Relaxed structures from a DFT study of an O vacancy holding one H in amorphous Sn-Zn oxide (Sn:Zn = 1:2)

They can include metastable forms and reference structures, such as a clean host or a free molecule. Learned potentials proposed many of the starting structures, and made any amorphous part.

A periodic cell (HO87Sn22Zn44, charge +1), relaxed in r2SCAN:
154
Lattice="12.3919 0 0 0 12.3919 0 0 0 12.3919" pbc="T T T"
O 2.396 2.467 0.219
O 3.389 5.579 0.182
Zn 3.923 9.241 0.239
Sn 8.455 10.45 0.225
O 9.64 12.242 0.183
O 2.062 8.701 0.336
O 4.609 0.652 0.451
Zn 8.038 1.102 0.631
Sn 1.716 6.691 0.594
O 7.053 9.021 0.615
Zn 2.7 0.553 0.674
O 6.965 11.784 0.737
O 12.294 10.359 0.937
O 0.756 4.849 1.034
O 12.027 7.285 1.089
Sn 11.176 5.378 1.174
Zn 3.145 3.926 1.304
O 5.178 3.454 1.367
Zn 5.527 5.467 1.406
O 7.613 6.089 1.541
Sn 10.964 8.994 1.504
O 12.363 2.234 1.688
Zn 5.602 0.114 2.042
O 9.803 4.292 2.036
Zn 10.178 12.276 1.984
Zn 7.397 7.934 2.123
O 4.186 9.148 2.101
O 8.938 1.472 2.241
O 9.443 10.303 2.188
Zn 10.617 2.555 2.307
Zn 0.459 11.506 2.386
O 1.939 0.334 2.454
O 2.174 6.837 2.527
H 9.22 7.668 2.673
Zn 8.243 4.987 2.962
Zn 2.473 8.665 2.973
Zn 1.424 2.15 3.11
O 3.064 3.313 3.179
O 5.127 5.305 3.263
Sn 5.272 3.23 3.365
O 11.339 12.141 3.444
O 6.107 1.293 3.542
O 11.368 5.907 3.531
O 11.384 8.821 3.496
O 4.509 11.6 3.453
O 7.275 3.566 3.701
Zn 0.957 5.996 3.716
O 1.433 10.187 3.727
O 6.363 8.069 3.75
Sn 5.125 9.721 3.763
Zn 2.594 11.788 3.99
Sn 8.212 1.804 4.128
Zn 9.762 10.839 4.165
O 10.2 2.576 4.302
Zn 4.827 6.802 4.329
Sn 10.083 7.426 4.297
Zn 10.481 4.446 4.647
O 8.557 12.289 4.647
O 8.908 5.804 4.74
O 3.761 8.548 4.732
Zn 11.355 1.018 4.953
O 0.762 1.895 5.003
Zn 4.89 0.412 5.06
Zn 3.201 4.295 5.073
O 1.182 7.551 5.061
O 8.964 8.998 5.149
Sn 0.203 9.342 5.109
O 1.398 4.874 5.221
O 4.671 2.907 5.283
O 6.179 10.36 5.31
Zn 7.073 8.702 5.618
O 11.158 10.628 5.707
O 3.022 0.001 5.764
O 3.829 6.097 5.912
O 8.04 2.37 6.087
Zn 0.397 3.484 6.084
O 11.137 7.875 6.052
Zn 7.38 11.748 6.085
Zn 7.739 5.575 6.247
O 11.32 4.762 6.398
Zn 0.069 6.33 6.368
Sn 2.724 7.785 6.406
Zn 1.812 1.272 6.603
O 5.943 0.578 6.676
O 1.529 9.54 6.718
Sn 6.093 2.623 6.824
O 6.79 7.294 6.826
O 10.984 1.025 6.86
O 6.255 4.582 6.924
Sn 9.88 9.451 6.978
Zn 2.598 11.082 7.204
Zn 9.534 2.176 7.345
O 8.407 10.804 7.405
Zn 5.027 6.126 7.471
Zn 11.656 11.817 7.562
O 1.512 2.847 7.772
O 1.236 7.056 7.822
O 3.985 8 7.903
O 4.463 2.314 8.024
O 1.158 12.286 8.05
Zn 10.357 5.136 8.106
O 8.54 5.678 8.102
O 11.291 10.068 8.276
O 4.092 10.97 8.348
Zn 4.726 0.38 8.49
O 7.326 2.572 8.565
O 9.234 8.404 8.556
O 10.527 3.256 8.666
Zn 0.548 8.972 8.651
Sn 7.503 7.397 8.754
Zn 12.325 2.726 9.008
Zn 7.258 4.457 9.069
O 3.19 5.252 9.081
Zn 7.406 10.609 9.068
O 5.938 5.956 9.232
Sn 3.092 3.085 9.282
O 11.641 5.863 9.307
O 6.28 9.021 9.255
Sn 1.23 5.732 9.409
Sn 4.124 9.29 9.458
O 6.297 12.259 9.733
O 2.054 9.626 9.793
O 3.061 1.149 9.874
Sn 7.597 1.326 10.04
Sn 1.405 0.087 10.084
Zn 10.162 9.529 10.108
O 9.524 1.363 10.2
O 1.282 3.813 10.228
O 11.931 8.708 10.486
O 12.156 11.334 10.493
Zn 9.958 3.343 10.571
O 8.624 10.691 10.578
O 0.066 1.55 10.715
O 4.497 3.626 10.67
Sn 4.5 5.693 10.746
O 7.877 7.416 10.735
O 8.291 4.293 10.753
Zn 11.334 6.942 10.936
O 4.33 7.721 10.879
Zn 10.765 0.141 11.034
O 1.054 6.636 11.121
O 4.807 10.161 11.238
Zn 6.262 8.467 11.313
Sn 0.885 9.878 11.541
Zn 5.545 11.863 11.622
O 6.944 1.956 11.758
O 2.052 11.595 11.795
Sn 8.064 5.853 11.936
O 11.159 3.824 11.992
O 6.032 5.786 12.014
Zn 5.056 2.443 12.103
Sn 0.544 2.996 12.223
O 10.015 6.258 12.18
O 9.896 9.071 12.249

A periodic cell (HO87Sn22Zn44, charge +1), relaxed in HSE06:
154
Lattice="12.3919 0 0 0 12.3919 0 0 0 12.3919" pbc="T T T"
O 2.4 2.461 0.219
O 3.353 5.585 0.155
Zn 3.896 9.204 0.238
Sn 8.468 10.428 0.239
O 9.646 12.207 0.194
O 2.03 8.679 0.305
O 4.616 0.641 0.45
Zn 8.059 1.073 0.618
Sn 1.687 6.682 0.575
O 7.061 9.017 0.62
Zn 2.707 0.543 0.676
O 6.983 11.768 0.745
O 12.296 10.319 0.948
O 0.735 4.836 0.953
Sn 11.166 5.338 0.97
O 11.966 7.231 1.124
Zn 3.157 3.927 1.292
O 5.18 3.463 1.363
Zn 5.571 5.453 1.42
O 7.655 6.072 1.498
Sn 10.96 8.974 1.531
O 12.377 2.241 1.672
Zn 5.608 0.107 2.041
Zn 10.147 12.273 2.007
O 9.947 4.393 2.123
Zn 7.435 7.922 2.118
O 4.165 9.145 2.109
O 8.963 1.51 2.221
O 9.444 10.293 2.198
Zn 10.645 2.591 2.33
Zn 0.452 11.48 2.402
O 1.935 0.313 2.454
O 2.131 6.83 2.498
H 9.241 7.656 2.707
Zn 8.296 5.011 2.959
Zn 2.471 8.637 3.006
Zn 1.442 2.134 3.104
O 3.092 3.299 3.169
O 5.13 5.3 3.27
Sn 5.288 3.229 3.353
O 4.521 11.58 3.449
O 11.338 12.15 3.444
O 6.103 1.303 3.535
O 11.368 8.84 3.519
O 7.297 3.559 3.616
Zn 0.945 6.014 3.73
O 6.362 8.074 3.733
O 1.425 10.175 3.749
O 11.394 5.976 3.797
Sn 5.118 9.704 3.757
Zn 2.602 11.765 3.984
Sn 8.216 1.817 4.104
Zn 9.782 10.842 4.175
O 10.187 2.595 4.307
Zn 4.852 6.802 4.343
Sn 10.095 7.432 4.349
O 8.553 12.305 4.612
Zn 10.482 4.463 4.697
O 3.767 8.55 4.742
O 8.878 5.825 4.756
Zn 11.355 1.043 4.949
O 0.768 1.903 5.005
Zn 4.902 0.382 5.055
Zn 3.232 4.314 5.05
O 1.203 7.575 5.072
Sn 0.199 9.339 5.13
O 1.439 4.884 5.221
O 8.974 8.991 5.179
O 4.712 2.944 5.274
O 6.183 10.359 5.28
Zn 7.077 8.705 5.606
O 11.166 10.631 5.72
O 3.025 12.386 5.76
O 3.847 6.12 5.922
O 8.014 2.381 6.052
Zn 0.448 3.503 6.09
O 11.153 7.922 6.096
Zn 7.392 11.749 6.062
Zn 7.726 5.59 6.268
O 11.349 4.736 6.444
Zn 0.059 6.334 6.353
Sn 2.723 7.785 6.416
Zn 1.807 1.263 6.601
O 5.946 0.582 6.668
O 1.525 9.539 6.729
O 10.958 1.02 6.849
Sn 6.089 2.619 6.816
O 6.777 7.307 6.834
O 6.267 4.57 6.974
Sn 9.883 9.466 6.989
Zn 2.6 11.082 7.206
Zn 9.513 2.168 7.33
O 8.409 10.814 7.399
Zn 5.026 6.141 7.486
Zn 11.656 11.826 7.553
O 1.526 2.841 7.783
O 1.252 7.042 7.819
O 3.969 8.024 7.909
O 4.479 2.319 8.04
Zn 10.348 5.113 8.108
O 8.537 5.703 8.118
O 1.153 12.285 8.06
O 11.276 10.086 8.286
O 4.077 10.974 8.373
Zn 4.741 0.376 8.488
O 7.349 2.551 8.54
O 9.209 8.424 8.548
Zn 0.556 8.997 8.643
O 10.509 3.234 8.675
Sn 7.487 7.413 8.75
Zn 12.324 2.742 9.01
Zn 7.235 4.46 9.029
O 3.182 5.248 9.1
Zn 7.417 10.608 9.071
O 5.926 5.974 9.246
O 6.268 9.029 9.249
Sn 3.093 3.085 9.285
O 11.662 5.849 9.269
Sn 1.236 5.733 9.407
Sn 4.114 9.294 9.468
O 6.308 12.264 9.741
O 2.053 9.628 9.807
O 3.04 1.159 9.868
Sn 7.572 1.346 10.04
Sn 1.402 0.089 10.084
Zn 10.162 9.556 10.097
O 9.486 1.346 10.23
O 1.281 3.815 10.224
O 11.927 8.739 10.48
O 12.159 11.346 10.505
Zn 9.905 3.325 10.553
O 8.615 10.662 10.602
O 0.076 1.548 10.714
O 4.485 3.635 10.672
O 8.234 4.277 10.747
O 7.851 7.426 10.72
Sn 4.487 5.698 10.752
Zn 11.315 6.974 10.835
O 4.313 7.721 10.87
Zn 10.761 0.149 11.048
O 1.01 6.629 11.113
Zn 6.253 8.49 11.309
O 4.799 10.145 11.25
Sn 0.874 9.887 11.541
Zn 5.56 11.842 11.635
O 6.942 1.938 11.764
O 2.036 11.598 11.788
Sn 8.026 5.86 11.887
O 11.143 3.75 11.968
O 6.009 5.814 12.021
O 9.996 6.207 12.027
Zn 5.06 2.439 12.105
Sn 0.557 2.97 12.211
O 9.891 9.037 12.289

A periodic cell (O88Sn22Zn44), relaxed in r2SCAN:
154
Lattice="12.3919 0 0 0 12.3919 0 0 0 12.3919" pbc="T T T"
O 9.627 12.321 0.14
O 2.287 2.518 0.173
Zn 3.968 9.141 0.201
Sn 8.439 10.51 0.162
O 3.357 5.549 0.258
O 4.59 0.717 0.443
Sn 1.626 6.676 0.499
O 2.061 8.74 0.459
Zn 8.024 1.137 0.626
O 7.101 9.016 0.559
Zn 2.664 0.64 0.657
O 0.343 4.993 0.657
O 6.938 11.803 0.712
O 12.031 7.48 0.978
O 12.237 10.395 1.039
O 5.234 3.443 1.347
Zn 3.192 3.837 1.259
Zn 5.431 5.499 1.379
Sn 10.994 5.821 1.482
O 7.474 6.007 1.512
Sn 10.832 9.059 1.566
O 0.035 2.423 1.818
Zn 5.593 0.131 2.02
Zn 10.143 12.334 1.973
Zn 10.569 2.656 2.079
O 9.79 4.411 2.08
Zn 7.549 7.907 2.06
O 4.22 9.069 2.078
O 8.912 1.544 2.228
O 9.372 10.412 2.161
O 9.57 7.519 2.339
O 2.059 6.814 2.447
Zn 0.451 11.553 2.435
O 1.939 0.372 2.465
Zn 2.413 8.687 2.767
Zn 8.184 5.027 2.985
Zn 1.439 2.191 3.168
O 3.108 3.301 3.159
O 5.098 5.301 3.264
Sn 5.287 3.235 3.359
O 4.549 11.555 3.419
O 6.11 1.304 3.523
O 11.307 12.182 3.452
O 11.47 5.955 3.597
O 11.396 8.932 3.563
O 6.437 8.045 3.692
Sn 5.154 9.665 3.733
O 1.483 10.178 3.72
O 7.272 3.594 3.78
Zn 1.085 5.963 3.796
Zn 2.643 11.777 3.943
Sn 8.255 1.841 4.156
Zn 9.806 10.879 4.191
O 10.207 2.623 4.256
Zn 4.861 6.798 4.338
Sn 10.133 7.475 4.324
O 8.559 12.306 4.631
Zn 10.483 4.46 4.668
O 8.94 5.856 4.742
O 3.81 8.505 4.743
Zn 11.351 1.111 4.928
Zn 4.911 0.412 5.018
O 0.781 1.921 5.045
Zn 3.251 4.251 5.138
O 1.204 7.536 5.092
O 8.994 9.017 5.131
Sn 0.251 9.36 5.124
O 4.694 2.893 5.285
O 1.458 4.83 5.271
O 6.208 10.309 5.285
Zn 7.108 8.643 5.576
O 3.042 0.009 5.722
O 11.201 10.65 5.762
O 3.851 6.086 5.941
Zn 7.373 11.723 6.05
O 8.067 2.338 6.134
Zn 0.387 3.493 6.145
O 11.169 7.913 6.09
Zn 7.76 5.532 6.249
O 11.333 4.811 6.425
Zn 0.072 6.369 6.401
Sn 2.754 7.78 6.421
Zn 1.83 1.258 6.606
O 5.932 0.541 6.652
O 1.558 9.527 6.731
Sn 6.103 2.571 6.848
O 6.774 7.25 6.803
O 11.018 1.089 6.852
O 6.28 4.532 6.951
Sn 9.895 9.449 7.01
Zn 2.64 11.075 7.136
O 8.426 10.82 7.387
Zn 9.518 2.101 7.503
Zn 5.024 6.06 7.484
Zn 11.659 11.84 7.492
O 1.511 2.817 7.798
O 1.207 7.077 7.857
O 4.427 2.31 8.011
O 3.932 7.981 7.987
O 1.167 12.225 7.996
O 8.524 5.608 8.117
Zn 10.384 5.198 8.175
O 11.295 10.107 8.326
O 4.133 10.93 8.269
Zn 4.675 0.378 8.504
O 9.195 8.356 8.493
O 7.267 2.472 8.607
O 10.559 3.327 8.695
Sn 7.501 7.332 8.739
Zn 0.581 8.976 8.721
Zn 12.317 2.654 9.001
Zn 7.415 10.509 9.02
Zn 7.186 4.381 9.066
O 3.119 5.176 9.06
O 5.888 5.932 9.237
Sn 3.042 3.041 9.306
O 6.287 8.96 9.29
Sn 1.153 5.773 9.463
O 11.563 5.995 9.473
Sn 4.127 9.329 9.48
O 6.221 12.156 9.685
O 3.069 1.062 9.832
O 9.572 1.201 9.786
O 2.019 9.895 9.827
Sn 7.656 1.075 9.954
Sn 1.442 12.29 10.032
Zn 10.442 10.053 10.204
O 1.138 3.868 10.274
Zn 9.851 3.259 10.52
O 12.027 8.687 10.531
O 8.59 10.831 10.529
O 0.224 1.472 10.568
O 12.036 11.331 10.648
O 4.425 3.619 10.695
O 8.216 4.212 10.742
Sn 4.37 5.71 10.737
O 7.943 7.311 10.718
O 1.699 6.881 10.933
Zn 10.89 7.213 10.91
O 4.379 7.763 10.931
Zn 10.884 0.551 11.163
O 4.733 10.217 11.233
Zn 6.321 8.379 11.302
O 6.994 1.844 11.629
Zn 5.494 11.897 11.612
Sn 0.848 9.904 11.688
Sn 7.995 5.745 11.943
O 1.979 11.634 11.883
O 5.956 5.768 11.958
Zn 5.17 2.463 12.052
O 10.826 2.754 12.069
O 9.995 6.043 12.131
Sn 0.403 3.025 12.239
O 9.948 9.191 12.16

A periodic cell (O88Sn22Zn44), relaxed in HSE06:
154
Lattice="12.3919 0 0 0 12.3919 0 0 0 12.3919" pbc="T T T"
O 9.63 12.307 0.149
O 2.265 2.519 0.194
O 3.343 5.551 0.228
Zn 3.961 9.112 0.199
Sn 8.454 10.502 0.167
O 4.587 0.692 0.435
O 2.056 8.731 0.445
Sn 1.624 6.67 0.502
Zn 8.034 1.117 0.621
O 7.111 9.027 0.554
Zn 2.66 0.631 0.656
O 0.339 4.999 0.681
O 6.952 11.797 0.71
O 12.03 7.478 0.988
O 12.258 10.379 1.026
Zn 3.186 3.848 1.262
O 5.212 3.433 1.36
Zn 5.465 5.47 1.379
Sn 10.991 5.837 1.49
O 7.489 6.018 1.491
Sn 10.846 9.064 1.573
O 0.026 2.426 1.826
Zn 5.587 0.121 2.022
Zn 10.109 12.326 1.998
Zn 10.556 2.675 2.062
O 9.81 4.437 2.118
Zn 7.559 7.919 2.053
O 4.215 9.095 2.085
O 8.913 1.549 2.229
O 9.383 10.406 2.173
O 9.579 7.528 2.349
O 2.062 6.819 2.436
Zn 0.444 11.54 2.44
O 1.937 0.359 2.466
Zn 2.405 8.698 2.743
Zn 8.18 5.038 2.982
Zn 1.441 2.18 3.167
O 3.113 3.301 3.165
O 5.103 5.292 3.265
Sn 5.285 3.23 3.361
O 4.551 11.548 3.433
O 6.094 1.311 3.517
O 11.307 12.18 3.453
O 11.472 5.975 3.595
O 11.407 8.927 3.563
O 7.27 3.583 3.746
O 6.424 8.059 3.681
Sn 5.139 9.663 3.745
O 1.475 10.171 3.729
Zn 1.077 5.983 3.791
Zn 2.642 11.764 3.947
Sn 8.252 1.848 4.149
Zn 9.811 10.884 4.204
O 10.188 2.629 4.268
Zn 4.858 6.802 4.324
Sn 10.143 7.479 4.32
O 8.55 12.319 4.615
Zn 10.482 4.473 4.657
O 8.944 5.873 4.736
O 3.811 8.509 4.751
Zn 11.347 1.124 4.92
Zn 4.899 0.418 5.026
O 0.777 1.926 5.052
Zn 3.26 4.272 5.113
O 1.21 7.543 5.098
O 9.006 9.005 5.135
Sn 0.253 9.349 5.126
O 4.703 2.901 5.282
O 1.465 4.844 5.26
O 6.207 10.31 5.273
Zn 7.115 8.651 5.563
O 3.029 0.001 5.732
O 11.208 10.626 5.761
O 3.851 6.102 5.935
Zn 7.374 11.727 6.043
O 8.046 2.336 6.122
Zn 0.416 3.51 6.144
O 11.172 7.909 6.078
Zn 7.768 5.554 6.254
O 11.34 4.807 6.417
Zn 0.078 6.37 6.401
Sn 2.755 7.782 6.418
Zn 1.807 1.248 6.614
O 5.932 0.559 6.652
O 1.561 9.519 6.72
O 11.001 1.051 6.84
Sn 6.092 2.585 6.839
O 6.779 7.263 6.805
O 6.284 4.539 6.929
Sn 9.898 9.441 7.001
Zn 2.634 11.07 7.157
O 8.434 10.809 7.37
Zn 9.529 2.098 7.464
Zn 5.048 6.084 7.462
Zn 11.659 11.816 7.495
O 1.511 2.823 7.808
O 1.225 7.054 7.858
O 4.433 2.317 8.021
O 3.931 7.998 7.97
O 1.159 12.22 8.023
O 8.53 5.633 8.114
Zn 10.387 5.178 8.166
O 11.293 10.077 8.315
O 4.114 10.935 8.31
Zn 4.689 0.377 8.501
O 9.18 8.359 8.469
O 7.249 2.507 8.593
O 10.552 3.306 8.688
Sn 7.497 7.347 8.733
Zn 0.587 8.962 8.729
Zn 12.323 2.678 9.028
Zn 7.442 10.522 9.025
Zn 7.202 4.412 9.055
O 3.123 5.178 9.092
O 5.891 5.939 9.227
Sn 3.044 3.046 9.305
O 6.287 8.971 9.267
Sn 1.175 5.76 9.464
O 11.592 5.959 9.452
Sn 4.12 9.313 9.481
O 6.247 12.186 9.704
O 3.036 1.085 9.826
O 9.52 1.208 9.832
O 2.037 9.823 9.842
Sn 7.61 1.164 9.965
Sn 1.414 12.333 10.046
Zn 10.434 9.998 10.203
O 1.151 3.864 10.277
Zn 9.858 3.255 10.524
O 12.011 8.699 10.541
O 8.606 10.768 10.544
O 0.187 1.479 10.597
O 12.053 11.324 10.624
O 4.414 3.611 10.696
O 8.234 4.236 10.733
Sn 4.402 5.693 10.736
O 7.911 7.314 10.709
Zn 10.992 7.146 10.927
O 4.375 7.735 10.915
O 1.587 6.882 10.953
Zn 10.858 0.505 11.144
O 4.764 10.173 11.232
Zn 6.325 8.428 11.279
Zn 5.506 11.865 11.621
O 6.993 1.884 11.658
Sn 0.859 9.898 11.668
Sn 8.003 5.763 11.926
O 1.981 11.629 11.851
O 5.971 5.714 11.952
Zn 5.153 2.454 12.066
O 10.831 2.819 12.09
O 9.995 6.053 12.144
O 9.951 9.19 12.198
Sn 0.395 3.037 12.267

A periodic cell (O88Sn22Zn44), relaxed in r2SCAN:
154
Lattice="12.3919 0 0 0 12.3919 0 0 0 12.3919" pbc="T T T"
O 9.621 12.317 0.147
O 2.287 2.52 0.194
O 3.317 5.552 0.165
Zn 3.91 9.182 0.22
Sn 8.418 10.504 0.207
O 4.579 0.706 0.435
O 2.042 8.706 0.383
Zn 8.016 1.127 0.625
Sn 1.64 6.675 0.567
O 7.053 9.035 0.621
Zn 2.656 0.626 0.658
O 6.924 11.821 0.719
O 0.409 4.96 0.864
O 12.234 10.402 0.991
O 12.056 7.485 1.062
Zn 3.179 3.881 1.256
O 5.206 3.452 1.35
Zn 5.533 5.475 1.382
O 7.553 6.004 1.498
Sn 11.021 5.822 1.553
Sn 10.838 9.07 1.582
O 12.388 2.294 1.791
Zn 10.523 2.675 1.883
Zn 5.575 0.149 2.027
Zn 10.179 12.354 1.968
Zn 7.574 7.907 2.076
O 4.189 9.097 2.083
O 8.92 1.558 2.215
O 9.376 10.436 2.189
O 9.862 4.432 2.297
O 9.574 7.533 2.377
Zn 0.467 11.538 2.403
O 1.954 0.362 2.466
O 2.147 6.808 2.495
Zn 2.455 8.661 2.92
Zn 8.161 5.054 3.028
Zn 1.428 2.184 3.138
O 3.083 3.34 3.159
O 5.149 5.315 3.247
Sn 5.268 3.241 3.364
O 4.534 11.568 3.421
O 11.334 12.168 3.445
O 6.084 1.314 3.531
O 11.506 6.018 3.648
O 11.378 8.973 3.587
O 6.433 8.059 3.7
Sn 5.165 9.686 3.712
O 1.475 10.193 3.737
O 7.264 3.587 3.769
Zn 1.105 5.974 3.815
Zn 2.628 11.79 3.97
Sn 8.271 1.852 4.152
Zn 9.812 10.902 4.183
O 10.194 2.583 4.344
Zn 4.854 6.808 4.313
Sn 10.136 7.497 4.356
Zn 10.482 4.453 4.572
O 8.545 12.315 4.628
O 3.796 8.529 4.718
O 8.931 5.886 4.753
Zn 11.382 1.094 4.912
Zn 4.913 0.39 5.029
O 0.803 1.932 5.033
O 1.198 7.571 5.087
Sn 0.236 9.393 5.143
Zn 3.232 4.266 5.16
O 8.982 9.032 5.162
O 4.673 2.924 5.288
O 1.451 4.862 5.318
O 6.188 10.345 5.279
Zn 7.091 8.687 5.586
O 3.039 0.013 5.748
O 11.187 10.685 5.767
O 3.858 6.11 5.916
O 8.033 2.332 6.141
Zn 0.355 3.492 6.119
O 11.165 7.936 6.121
Zn 7.366 11.757 6.054
Zn 7.762 5.581 6.254
O 11.305 4.802 6.374
Zn 0.056 6.365 6.406
Sn 2.744 7.795 6.412
Zn 1.836 1.288 6.617
O 5.915 0.566 6.672
O 1.553 9.55 6.739
Sn 6.074 2.608 6.843
O 6.798 7.303 6.829
O 11.065 1.082 6.854
O 6.277 4.573 6.924
Sn 9.883 9.498 7.01
Zn 2.622 11.095 7.181
Zn 9.556 2.13 7.369
O 8.384 10.835 7.4
Zn 5.058 6.137 7.455
Zn 11.677 11.844 7.549
O 1.492 2.847 7.808
O 1.235 7.075 7.841
O 3.976 7.998 7.93
O 4.384 2.318 7.991
O 1.185 12.272 8.047
Zn 10.356 5.148 8.109
O 8.533 5.678 8.116
O 11.28 10.112 8.322
O 4.102 10.95 8.334
Zn 4.67 0.391 8.492
O 7.195 2.543 8.616
O 9.204 8.45 8.571
O 10.516 3.281 8.669
Zn 0.534 8.991 8.708
Sn 7.508 7.388 8.769
Zn 12.298 2.684 9.017
Zn 7.362 10.574 9.041
Zn 7.219 4.436 9.056
O 3.15 5.222 9.095
O 5.915 5.96 9.226
Sn 3.042 3.065 9.314
O 11.61 5.887 9.337
O 6.264 8.985 9.29
Sn 1.196 5.731 9.409
Sn 4.098 9.296 9.48
O 6.21 12.211 9.715
O 2.033 9.699 9.833
O 3.063 1.117 9.887
O 9.52 1.218 9.893
Sn 7.594 1.192 9.974
Sn 1.412 0.022 10.088
Zn 10.163 9.613 10.152
O 1.187 3.839 10.269
Zn 9.874 3.226 10.532
O 11.912 8.714 10.511
O 12.129 11.325 10.548
O 8.546 10.741 10.565
O 0.098 1.514 10.653
O 4.467 3.618 10.675
O 8.267 4.27 10.715
Sn 4.46 5.691 10.736
O 7.907 7.385 10.751
O 4.306 7.722 10.9
Zn 10.802 0.269 11.041
Zn 11.339 6.952 10.996
O 1.117 6.741 11.06
O 4.78 10.16 11.247
Zn 6.277 8.445 11.333
Sn 0.83 9.887 11.621
Zn 5.478 11.873 11.622
O 6.988 1.928 11.676
O 2.029 11.602 11.847
Sn 8.079 5.801 11.923
O 6.012 5.779 11.972
Zn 5.133 2.456 12.068
O 10.804 3.079 12.169
O 10.083 6.052 12.169
O 9.886 9.167 12.232
Sn 0.396 3.031 12.276

A periodic cell (HO87Sn22Zn44, net moment 1 μB), relaxed in r2SCAN:
154
Lattice="12.3919 0 0 0 12.3919 0 0 0 12.3919" pbc="T T T"
O 2.323 2.485 0.136
O 9.65 12.348 0.139
Zn 4.006 9.214 0.229
Sn 8.429 10.576 0.155
O 3.416 5.541 0.263
O 4.611 0.729 0.44
Sn 1.701 6.69 0.484
O 2.113 8.755 0.459
O 7.084 9.069 0.498
Zn 8.033 1.19 0.606
O 0.45 4.967 0.587
Zn 2.693 0.625 0.672
O 6.937 11.837 0.72
O 12.092 7.446 0.917
O 12.241 10.345 1.023
Zn 3.246 3.785 1.207
O 5.304 3.461 1.298
Zn 5.43 5.504 1.387
Sn 11.127 5.718 1.402
Sn 10.815 9.018 1.472
O 7.617 6.191 1.564
O 0.057 2.482 1.816
O 9.749 4.427 1.912
Zn 5.595 0.119 2.022
H 9.707 7.652 1.972
Zn 7.15 8.003 2.032
Zn 10.134 12.335 1.974
Zn 10.575 2.679 2.06
O 4.264 9.075 2.107
O 9.356 10.388 2.107
O 8.925 1.55 2.203
O 1.898 0.354 2.447
O 2.078 6.819 2.445
Zn 0.42 11.518 2.427
Zn 2.417 8.691 2.754
Zn 8.243 5.064 2.99
O 3.183 3.211 3.096
Zn 1.448 2.195 3.167
Sn 5.316 3.224 3.318
O 5.114 5.308 3.254
O 4.516 11.581 3.438
O 11.292 12.176 3.447
O 6.111 1.3 3.508
O 11.441 5.926 3.485
O 11.309 8.938 3.528
O 7.294 3.591 3.664
O 1.459 10.16 3.713
Zn 1.042 5.972 3.775
O 6.361 8.072 3.768
Sn 5.075 9.701 3.832
Zn 2.595 11.797 3.946
Sn 8.26 1.855 4.123
O 10.223 2.643 4.2
Zn 9.791 10.883 4.174
Sn 9.964 7.522 4.332
Zn 4.815 6.78 4.357
O 8.531 12.312 4.593
Zn 10.521 4.462 4.687
O 3.728 8.49 4.749
O 8.931 5.708 4.812
Zn 11.338 1.13 4.921
Zn 4.867 0.496 5.01
O 0.777 1.908 5.038
Zn 3.305 4.213 5.135
O 1.523 4.753 5.13
O 1.13 7.502 5.111
Sn 0.194 9.342 5.094
O 8.912 9.183 5.202
O 4.76 2.904 5.277
O 6.132 10.302 5.389
O 3.02 0.011 5.72
Zn 7.064 8.648 5.653
O 11.212 10.682 5.765
O 3.853 6.073 5.965
Zn 7.361 11.732 6.026
O 8.069 2.387 6.078
Zn 0.458 3.525 6.124
O 11.073 7.961 6.078
Zn 7.752 5.458 6.3
O 11.394 4.818 6.425
Zn 12.343 6.466 6.446
Sn 2.71 7.748 6.433
O 5.92 0.538 6.628
Zn 1.806 1.251 6.61
O 1.508 9.508 6.728
O 10.97 1.116 6.837
O 6.779 7.202 6.821
Sn 6.154 2.537 6.88
Sn 9.856 9.554 7.027
O 6.292 4.491 7.084
Zn 2.612 11.053 7.112
O 8.435 10.977 7.447
Zn 4.999 6.032 7.543
Zn 11.649 11.891 7.489
Zn 9.468 2.094 7.557
O 1.54 2.824 7.788
O 1.209 7.063 7.843
O 4.471 2.31 8.027
O 3.91 7.966 7.988
O 1.16 12.227 7.998
Zn 10.413 5.172 8.177
O 8.557 5.595 8.16
O 4.107 10.91 8.238
O 11.267 10.162 8.35
Zn 4.672 0.36 8.478
O 9.117 8.464 8.498
O 7.435 2.34 8.596
O 10.578 3.329 8.711
Zn 0.584 9.031 8.696
Sn 7.517 7.299 8.752
Zn 12.337 2.663 8.988
O 3.184 5.18 9.05
Zn 7.364 10.464 8.98
Zn 7.23 4.297 9.104
Sn 3.082 3.04 9.31
O 5.931 5.915 9.281
O 6.269 8.93 9.274
Sn 1.215 5.765 9.445
O 11.624 5.985 9.437
Sn 4.122 9.325 9.47
O 6.165 12.134 9.642
O 3.095 1.056 9.818
O 9.674 1.202 9.806
O 2.029 9.918 9.819
Sn 7.782 0.827 9.938
Sn 1.475 12.286 10.03
Zn 10.469 10.099 10.214
O 1.202 3.863 10.251
Zn 9.819 3.215 10.525
O 12.076 8.694 10.508
O 8.48 11.055 10.509
O 0.273 1.48 10.563
O 4.477 3.627 10.702
O 7.972 7.336 10.725
O 12.07 11.341 10.665
O 8.22 4.229 10.807
Sn 4.435 5.711 10.757
O 1.737 6.882 10.919
Zn 11.002 7.188 10.87
O 4.385 7.762 10.93
Zn 10.942 0.567 11.191
O 4.73 10.232 11.216
Zn 6.311 8.352 11.275
O 7.054 1.761 11.526
Zn 5.493 11.926 11.576
Sn 0.884 9.901 11.681
O 2.007 11.628 11.887
Zn 5.274 2.444 12.015
Sn 8.065 5.797 11.981
O 6.016 5.859 12.022
O 9.94 9.315 12.029
O 10.868 2.765 12.057
O 10.066 6.092 12.107
Sn 0.448 2.993 12.21
